Tetragonal LiCd2AlSe4 from first principles

This crystal was modelled from AgCd2AlSe4 (I-42m; itself a constructed crystal) by replacing Ag by Li.

Our DFT code relaxed the cell in HSE06, with our DFT code's soft PAW datasets, plane waves to 420 eV, Gaussian smearing of 0.02 eV. A copy was also relaxed with r2SCAN (our DFT code), the machine-learned potential PET-MAD-S 1.6 and r2SCAN+D3(BJ) (GPAW).

Computing times, on virtual CPUs of a shared AMD EPYC server
Method | k-points | One run
HSE06 (our DFT code) | 5×5×5 | 87 s on 4 CPUs
r2SCAN (our DFT code) | 5×5×5 | 69 s on 1 CPU
r2SCAN+D3(BJ) (GPAW) | 5×5×5 | not given
MN15 (VASP) | 3×3×3 | not given
PET-MAD-S 1.6 | n/a | under 1 s on 1 CPU
One run is the wall time to compute the 8-atom cell from scratch, at fixed geometry with those k-points, plus any analysis of its bands, orbitals and charges, which differs between methods. Semilocal runs correct the energies, forces and stresses of MN15 (VASP) for a coarse k-mesh, and a single run's time leaves them out.

The crystal is tetragonal (I-42m). Its primitive cell in POSCAR format:
LiCd2AlSe4
1.0
-3.0115 3.0115 5.7439
3.0115 -3.0115 5.7439
3.0115 3.0115 -5.7439
Al Se Li Cd
1 4 1 2
Direct
0.5 0.5 0
0.1502 0.6243 0
0.3757 0.3757 0.5259
0.6243 0.1502 0
0.8498 0.8498 0.4741
0 0 0
0.25 0.75 0.5
0.75 0.25 0.5

Li has 4 Se at 2.59 Å; Al has 4 Se at 2.40 Å; Cd has 4 Se at 2.65 Å.

Property | HSE06 | r2SCAN | PET-MAD-S 1.6 | r2SCAN+D3(BJ)
Band gap (eV) | 2.63 | 2.21 | n/a | 2.25
Formation energy (eV/atom) | −1.002 | −1.014 | −1.020 | −0.991
Volume per atom (Å³) | 26.05 | 25.96 | 25.91 | 25.51
Bulk modulus (GPa) | n/a | n/a | 43 | n/a
Harmonic-mean electron mass (m_e) | n/a | 0.185 | n/a | n/a
Harmonic-mean hole mass (m_e) | n/a | 0.44 | n/a | n/a

In HSE06 the gap is direct. MN15 typically makes a semiconductor's gap 1.1 eV too wide. The hybrid MN15 in the program VASP disagrees on the band gap, giving 3.82 eV. All-electron LDA (VWN) in the program FLEUR disagrees on the band gap, giving 1.44 eV.

At 0 K, HSE06 finds no imaginary vibration at the zone centre.